Relaxed structures from a DFT study of the aqueous equilibrium [ZrCl3(OH)(H2O)2] ⇌ [ZrCl3(OH)2(H2O)]⁻ + H⁺

They can include metastable forms and fragments. Learned potentials proposed many of the starting structures.

A dissolved species (3 Cl, 5 H, 3 O and 1 Zr atoms, singlet), relaxed in B3LYP-D4 in a continuum of water:
12
pbc="F F F"
Zr -0.032 -0.629 0.247
Cl 1.814 0.354 1.57
Cl -1.903 -0.666 -1.37
Cl -1.252 -1.595 2.131
O 0.85 -2.226 -0.308
O -1.018 1.394 0.81
O 0.928 0.637 -1.409
H -1.958 1.586 0.658
H 1.62 1.29 -1.211
H 1.3 -3.037 -0.572
H 0.407 0.996 -2.146
H -0.757 1.898 1.599

A dissolved species (3 Cl, 7 H, 4 O and 1 Zr atoms, singlet), relaxed in B3LYP-D4 in a continuum of water:
15
pbc="F F F"
Zr -0.008 0.447 0.186
Cl -0.546 2.815 0.533
Cl -2.172 -0.098 -1.128
Cl 2.478 1.046 -0.13
O 0.375 0.869 -2.034
O 0.758 -0.157 1.937
O 0.459 -1.683 -0.454
O -1.706 0.037 1.7
H 1.72 -0.112 2.044
H 0.421 -1.968 -1.383
H -1.42 -0.411 2.515
H -0.258 0.693 -2.748
H 1.192 -2.165 -0.037
H -2.542 -0.365 1.41
H 1.25 1.051 -2.412

A dissolved species (3 Cl, 5 H, 3 O and 1 Zr atoms, singlet), relaxed in B3LYP-D4 in a continuum of water:
12
pbc="F F F"
Zr -0.175 0.353 0.638
Cl -1.903 -1.417 0.58
Cl -1.646 2.152 1.382
Cl 1.639 1.814 -0.197
O -0.966 0.692 -1.508
O 1.077 -1.272 -0.411
O 0.585 -0.08 2.333
H 1.786 -1.035 -1.032
H 0.995 -0.378 3.153
H -0.456 1.141 -2.203
H -1.584 0.092 -1.957
H 0.647 -2.063 -0.778

A dissolved species (3 Cl, 5 H, 3 O and 1 Zr atoms, singlet), relaxed in B3LYP-D4 in a continuum of water:
12
pbc="F F F"
Zr 0.211 0.803 -0.364
Cl 0.349 1.565 -2.683
Cl -2.207 1.395 -0.074
Cl 1.07 2.878 0.599
O -0.765 -1.13 -1.055
O 1.821 -0.271 -0.292
O -0.133 -0.007 1.738
H 0.422 -0.728 2.078
H 2.22 -1.118 -0.052
H -1.711 -1.338 -0.994
H -0.276 -1.969 -1.07
H -1 -0.08 2.169

A dissolved species (3 Cl, 7 H, 4 O and 1 Zr atoms, singlet), relaxed in B3LYP-D4 in a continuum of water:
15
pbc="F F F"
Zr -0.025 0.355 0.188
Cl -0.54 2.755 0.375
Cl -2.15 -0.31 -1.081
Cl 2.452 0.99 -0.099
O 0.364 0.744 -2.068
O 0.706 -0.323 1.92
O 0.592 -1.725 -0.518
O -1.738 0.192 1.756
H 1.666 -0.385 2.032
H 0.616 -1.954 -1.462
H -1.456 -0.278 2.559
H -0.379 0.958 -2.657
H 1.367 -2.144 -0.107
H -2.593 -0.18 1.484
H 1.117 1.304 -2.321

A dissolved species (3 Cl, 7 H, 4 O and 1 Zr atoms, singlet), relaxed in B3LYP-D4 in a continuum of water:
15
pbc="F F F"
Zr -0.031 0.443 0.195
Cl -0.552 2.826 0.478
Cl -2.177 -0.162 -1.097
Cl 2.451 1.063 -0.104
O 0.35 0.872 -2.044
O 0.717 -0.207 1.933
O 0.515 -1.659 -0.495
O -1.742 0.16 1.739
H 1.679 -0.209 2.045
H 0.507 -1.895 -1.438
H -1.455 -0.296 2.548
H -0.224 0.497 -2.732
H 1.288 -2.098 -0.102
H -2.584 -0.235 1.458
H 1.259 0.899 -2.385

A dissolved species with 12 outer waters (3 Cl, 29 H, 15 O and 1 Zr atoms, singlet), relaxed in B3LYP-D4 in a continuum of water:
48
pbc="F F F"
Zr -0.139 0.669 2.501
Cl -2.157 -0.842 2.576
Cl -1.257 2.406 3.854
Cl 1.713 2.188 1.802
O -1.135 1.444 0.605
O 0.641 -0.808 1.05
O 0.837 -0.253 3.884
H 1.565 -0.721 0.672
H 1.303 -1.136 3.932
H -0.51 1.747 -0.118
H -1.841 0.917 0.137
H 0.058 -1.171 0.327
O 0.407 2.27 -1.391
H -0.226 2.908 -1.819
H 1.187 2.775 -1.117
O 3.073 -0.596 0.054
H 3.035 -0.727 -0.933
H 3.394 0.309 0.191
O -2.599 3.874 0.206
H -3.54 3.72 0.378
H -2.15 3.065 0.526
O 2.846 -0.914 -2.617
H 2.911 -1.839 -2.901
H 1.91 -0.653 -2.795
O -2.312 1.062 -3.311
H -2.767 0.807 -4.128
H -1.428 0.624 -3.341
O 0.219 -0.055 -2.841
H 0.385 0.759 -2.309
H -0.145 -0.703 -2.195
O 1.941 -2.682 3.812
H 1.169 -3.103 3.369
H 2.644 -2.63 3.12
O -0.412 -3.648 2.629
H -0.947 -2.833 2.57
H -0.262 -3.903 1.706
O -0.905 -1.705 -0.906
H -1.773 -1.237 -0.841
H -1.099 -2.651 -0.984
O -2.928 0.083 -0.847
H -2.888 0.45 -1.765
H -3.863 0.016 -0.604
O 3.961 -2.434 1.932
H 4.195 -3.262 1.485
H 3.694 -1.819 1.21
O -1.665 3.652 -2.421
H -2.114 3.761 -1.551
H -2.023 2.819 -2.796

A dissolved species with 12 outer waters (3 Cl, 29 H, 15 O and 1 Zr atoms, singlet), relaxed in B3LYP-D4 in a continuum of water:
48
pbc="F F F"
Zr -1.272 -0.135 1.546
Cl -1.767 -2.244 0.286
Cl -3.667 0.396 1.82
Cl -0.529 2.101 2.293
O -1.301 0.819 -0.525
O 0.845 -0.517 0.921
O -0.958 -1.073 3.212
H 1.422 0.271 0.695
H -0.756 -1.991 3.541
H -0.769 1.653 -0.642
H -0.992 0.242 -1.287
H 1.024 -1.181 0.205
O -0.381 -0.547 -2.601
H 0.023 0.208 -3.087
H 0.343 -1.102 -2.237
O -3.601 1.177 -2.219
H -3.528 0.233 -2.493
H -2.941 1.235 -1.5
O -2.969 -1.476 -2.867
H -3.059 -1.919 -2.007
H -2.02 -1.212 -2.886
O 2.317 1.595 0.286
H 1.676 2.14 -0.239
H 3.046 1.387 -0.318
O 0.269 1.893 -3.692
H -0.65 2.136 -3.991
H 0.866 2.143 -4.413
O -2.302 2.504 -4.237
H -2.643 2.157 -5.075
H -2.811 2.024 -3.531
O 1.604 -0.318 4.373
H 0.722 -0.414 3.962
H 2.077 0.365 3.841
O 0.372 2.825 -1.153
H 0.157 3.767 -1.08
H 0.413 2.616 -2.121
O -0.272 -3.521 4.055
H 0.713 -3.415 4.02
H -0.482 -4.188 3.384
O 2.396 -2.894 4.031
H 2.784 -2.994 3.148
H 2.209 -1.923 4.122
O 3.022 1.629 2.994
H 3.969 1.423 2.992
H 2.776 1.685 2.044
O 1.359 -2.175 -1.153
H 2.297 -2.323 -1.35
H 0.969 -3.06 -1.069

A dissolved species with 12 outer waters (3 Cl, 31 H, 16 O and 1 Zr atoms, singlet), relaxed in B3LYP-D4 in a continuum of water:
51
pbc="F F F"
Zr -1.21 1.588 -0.055
Cl -2.807 3.207 0.892
Cl -3.267 0.672 -1.561
Cl 0.562 3.472 -0.105
O -1.044 2.329 -2.187
O -0.093 1.14 1.574
O -0.012 -0.036 -1.018
O -2.269 -0.063 1.059
H 0.799 1.52 1.747
H -0.392 -0.567 -1.789
H -1.834 -0.528 1.809
H -1.678 1.868 -2.764
H 0.314 -0.693 -0.347
H -2.803 -0.774 0.609
H -0.178 2.405 -2.692
O -0.905 -3.205 -0.532
H -0.312 -2.702 0.059
H -0.843 -2.748 -1.393
O 0.812 -1.428 1.131
H 0.507 -0.555 1.484
H 1.786 -1.322 1.052
O -1.134 -1.452 -2.885
H -2.009 -1.024 -2.828
H -0.749 -1.17 -3.753
O 1.211 2.415 -3.584
H 1.843 1.94 -3.002
H 1.092 1.835 -4.352
O -1.293 -1.888 2.973
H -0.493 -2.113 2.46
H -1.881 -2.654 2.895
O 2.537 1.097 -1.432
H 2.35 1.902 -0.915
H 1.682 0.615 -1.393
O -3.422 -2.292 0.126
H -3.88 -2.153 -0.717
H -2.554 -2.7 -0.12
O 1.78 0.703 4.962
H 2.07 -0.204 5.139
H 0.815 0.627 4.744
O -0.836 0.649 4.157
H -0.632 0.915 3.226
H -1.102 -0.284 4.045
O 3.397 -0.472 0.732
H 3.265 0.034 -0.104
H 4.288 -0.85 0.68
O 2.529 1.622 2.435
H 2.349 1.263 3.334
H 2.924 0.877 1.934
O 0.043 -0.613 -5.201
H -0.306 0.243 -5.495
H 0.985 -0.447 -5.035

A dissolved species with 12 outer waters (3 Cl, 31 H, 16 O and 1 Zr atoms, singlet), relaxed in B3LYP-D4 in a continuum of water:
51
pbc="F F F"
Zr -0.736 0.662 0.79
Cl -0.984 3.115 1.055
Cl -2.896 0.426 -0.692
Cl 1.935 0.901 0.754
O -0.108 1.039 -1.317
O -0.118 0.273 2.691
O -0.436 -1.433 0.353
O -2.566 0.36 2.112
H 0.839 0.312 2.834
H -0.321 -1.807 -0.569
H -2.489 -0.148 2.967
H -0.746 1.178 -2.063
H 0.007 -2.067 1.007
H -3.393 0.115 1.669
H 0.755 1.418 -1.646
O 2.762 3.796 -0.411
H 3.705 3.969 -0.27
H 2.559 3.032 0.166
O -1.82 -0.966 4.293
H -1.972 -0.578 5.188
H -1.011 -0.53 3.916
O 0.537 3.024 -4.671
H 0.946 2.675 -5.477
H 1.157 2.78 -3.936
O -2.003 -1.178 -3.457
H -1.736 -0.26 -3.693
H -2.562 -1.034 -2.672
O 0.001 -2.352 -2.088
H -0.692 -1.939 -2.673
H -0.096 -3.311 -2.194
O -1.171 -3.582 3.937
H -1.481 -2.659 4.123
H -1.943 -4.038 3.568
O 1.979 2.199 -2.531
H 2.381 2.831 -1.892
H 2.679 1.537 -2.763
O -1.451 1.518 -3.626
H -0.785 2.079 -4.104
H -2.264 2.042 -3.58
O 0.698 -3.057 2.037
H 0.962 -3.886 1.609
H 0.025 -3.315 2.723
O 2.564 -1.473 -1.379
H 2.356 -0.817 -0.685
H 1.686 -1.772 -1.702
O 3.686 0.192 -3.216
H 3.332 -0.473 -2.57
H 4.619 0.304 -2.981
O -2.348 0.054 6.798
H -1.672 -0.181 7.454
H -2.371 1.024 6.811

A dissolved species (3 Cl, 4 H, 3 O and 1 Zr atoms, charge -1, singlet), relaxed in B3LYP-D4 in a continuum of water:
11
pbc="F F F"
Zr -0.156 0.371 0.293
Cl 1.165 1.684 -1.421
Cl 2.054 0.049 1.577
Cl -1.085 -1.566 1.628
O -0.716 1.849 1.461
O -1.759 0.386 -0.881
O 0.651 -1.414 -1.022
H -0.348 2.304 2.23
H -2.021 -0.122 -1.661
H 1.422 -1.258 -1.592
H 0.793 -2.282 -0.611

A dissolved species (3 Cl, 2 H, 2 O and 1 Zr atoms, charge -1, singlet), relaxed in B3LYP-D4 in a continuum of water:
8
pbc="F F F"
Zr -0.125 -0.042 -0.339
Cl -2.161 1.337 -0.873
Cl -0.343 -1.127 -2.56
Cl 1.739 -1.666 0.185
O -1.003 -0.637 1.331
O 1.07 1.51 -0.237
H -0.656 -1.294 1.953
H 1.48 1.919 0.54

A dissolved species (3 Cl, 6 H, 4 O and 1 Zr atoms, charge -1, singlet), relaxed in B3LYP-D4 in a continuum of water:
14
pbc="F F F"
Zr -0.618 -0.136 0.328
Cl 0.68 -2.235 0.917
Cl -0.041 0.971 2.671
Cl -2.012 -1.472 -1.43
O 0.696 -0.413 -1.894
O -1.021 1.614 -0.521
O -2.305 -0.453 1.373
O 1.66 0.774 0.311
H 1.521 -0.922 -1.84
H 0.084 -0.975 -2.403
H -0.482 2.153 -1.117
H -2.369 -0.128 2.283
H 1.837 1.077 1.22
H 2.372 0.146 0.102

A dissolved species (3 Cl, 4 H, 3 O and 1 Zr atoms, charge -1, singlet), relaxed in B3LYP-D4 in a continuum of water:
11
pbc="F F F"
Zr -0.309 0.254 0.328
Cl -1.52 -1.967 0.332
Cl 1.526 1.988 0.174
Cl 0.68 -0.429 2.601
O -1.701 1.368 1.158
O -0.866 0.592 -1.551
O 1.418 -1.095 -0.563
H -0.554 0.265 -2.406
H 1.181 -1.921 -1.016
H -1.955 1.618 2.057
H 2.099 -0.673 -1.113

A dissolved species (3 Cl, 4 H, 3 O and 1 Zr atoms, charge -1, singlet), relaxed in B3LYP-D4 in a continuum of water:
11
pbc="F F F"
Zr -0.334 0.428 0.328
Cl -1.53 2.11 1.707
Cl -0.27 -1.224 2.309
Cl -2.417 -0.843 -0.47
O 1.545 0.927 0.724
O -0.413 1.5 -1.346
O 0.643 -1.307 -0.874
H 2.222 0.527 1.287
H -1.09 1.597 -2.029
H 0.121 -2.109 -1.041
H 1.524 -1.605 -0.594

A dissolved species (3 Cl, 2 H, 2 O and 1 Zr atoms, charge -1, singlet), relaxed in B3LYP-D4 in a continuum of water:
8
pbc="F F F"
Zr 0.028 -0.332 0.139
Cl 0.982 -2.207 1.454
Cl 2.159 0.953 0.586
Cl -2.142 -1.602 0.006
O -0.968 1.215 0.865
O 0.335 -0.379 -1.797
H -0.581 2.036 1.202
H 0.188 0.317 -2.455

A dissolved species (3 Cl, 4 H, 3 O and 1 Zr atoms, charge -1, singlet), relaxed in B3LYP-D4 in a continuum of water:
11
pbc="F F F"
Zr 0.688 -0.191 0.185
Cl 1.289 1.818 -1.29
Cl 3.067 -0.672 0.69
Cl -0.059 -2.139 1.602
O 0.292 1.145 1.626
O -1.548 0.208 -0.249
O 0.481 -1.22 -1.522
H -0.126 2.015 1.644
H -2.047 -0.436 -0.778
H -2.13 0.491 0.475
H 0.093 -1.018 -2.383

A dissolved species (3 Cl, 4 H, 3 O and 1 Zr atoms, charge -1, singlet), relaxed in B3LYP-D4 in a continuum of water:
11
pbc="F F F"
Zr 0.295 0.064 0.411
Cl 2.252 -1.269 -0.52
Cl -1.894 1.142 1.141
Cl -0.61 -2.146 1.32
O 1.252 0.644 2.022
O 0.699 1.568 -0.821
O -0.937 -0.717 -1.424
H 1.348 0.449 2.963
H -1.623 -1.392 -1.292
H 0.528 1.721 -1.76
H -1.31 -0.064 -2.039

A dissolved species with 12 outer waters (3 Cl, 28 H, 15 O and 1 Zr atoms, charge -1, singlet), relaxed in B3LYP-D4 in a continuum of water:
47
pbc="F F F"
Zr -0.245 -0.125 0.805
Cl 0.333 1.645 -0.993
Cl 2.312 -0.013 1.505
Cl -0.429 -2.196 2.207
O -0.637 1.216 2.163
O -2.093 -0.338 0.071
O 0.549 -1.49 -0.837
H -0.218 2.042 2.526
H -2.277 -0.999 -0.625
H 1.192 -1.169 -1.541
H 0.826 -2.42 -0.595
O 3.828 -3.993 -0.664
H 4.007 -4.422 -1.515
H 2.856 -4.085 -0.53
O 2.318 -0.685 -2.625
H 2.221 0.279 -2.675
H 3.107 -0.837 -2.039
O 0.406 3.575 2.922
H 1.129 3.587 2.254
H -0.345 4.074 2.52
O 4.225 -1.263 -0.794
H 3.711 -0.914 -0.039
H 4.118 -2.244 -0.736
O -3.867 1.757 -0.092
H -3.323 2.498 -0.433
H -3.248 0.986 -0.085
O -1.943 4.643 1.893
H -2.465 3.877 2.227
H -1.926 4.489 0.923
O 2.435 3.191 1.008
H 2.592 2.26 1.266
H 1.872 3.091 0.22
O -0.975 -4.975 -1.602
H -1.403 -4.104 -1.78
H -1.625 -5.477 -1.086
O -3.218 2.232 2.586
H -2.349 1.776 2.529
H -3.599 2.079 1.691
O 1.113 -4.003 -0.175
H 0.855 -4.007 0.762
H 0.373 -4.461 -0.656
O -1.844 -2.369 -1.982
H -0.954 -2.012 -1.766
H -2.019 -2.095 -2.895
O -2.032 3.807 -0.796
H -2.08 4.371 -1.582
H -1.261 3.22 -0.943

A dissolved species with 12 outer waters (3 Cl, 28 H, 15 O and 1 Zr atoms, charge -1, singlet), relaxed in B3LYP-D4 in a continuum of water:
47
pbc="F F F"
Zr -0.309 1.688 0.819
Cl 0.431 2.46 -1.482
Cl 2.265 1.942 1.486
Cl -0.825 0.523 3.007
O -0.491 3.529 1.591
O -2.15 1.557 0.134
O 0.307 -0.343 0.183
H 0.157 4.048 2.088
H -2.494 1.736 -0.778
H 0.954 -0.558 -0.551
H 0.22 -1.195 0.701
O 3.775 0.969 -1.215
H 3.757 1.661 -1.895
H 3.306 1.364 -0.451
O 3.57 -0.918 2.038
H 3.217 -0.025 1.838
H 4.429 -0.755 2.456
O -2.591 5.047 0.667
H -2.462 5.94 1.019
H -1.83 4.526 1.021
O 1.516 -1.821 3.626
H 2.315 -1.492 3.146
H 0.915 -1.054 3.641
O -2.447 -0.917 -2.703
H -2.72 -1.094 -1.762
H -2.999 -1.489 -3.257
O 0.291 -2.733 1.352
H 0.931 -3.133 0.713
H 0.787 -2.556 2.189
O 0.081 -0.085 -3.494
H -0.789 -0.462 -3.224
H 0.113 0.773 -3.03
O -2.346 -2.48 2.011
H -2.219 -1.718 2.6
H -1.428 -2.704 1.731
O -3.011 1.797 -2.443
H -2.836 0.855 -2.675
H -2.323 2.298 -2.906
O -3.26 -0.989 -0.14
H -2.944 -1.583 0.58
H -2.88 -0.108 0.079
O 1.973 -1.033 -1.751
H 2.667 -0.334 -1.676
H 1.378 -0.772 -2.496
O 2.095 -3.506 -0.549
H 1.81 -4.19 -1.172
H 2.092 -2.665 -1.066
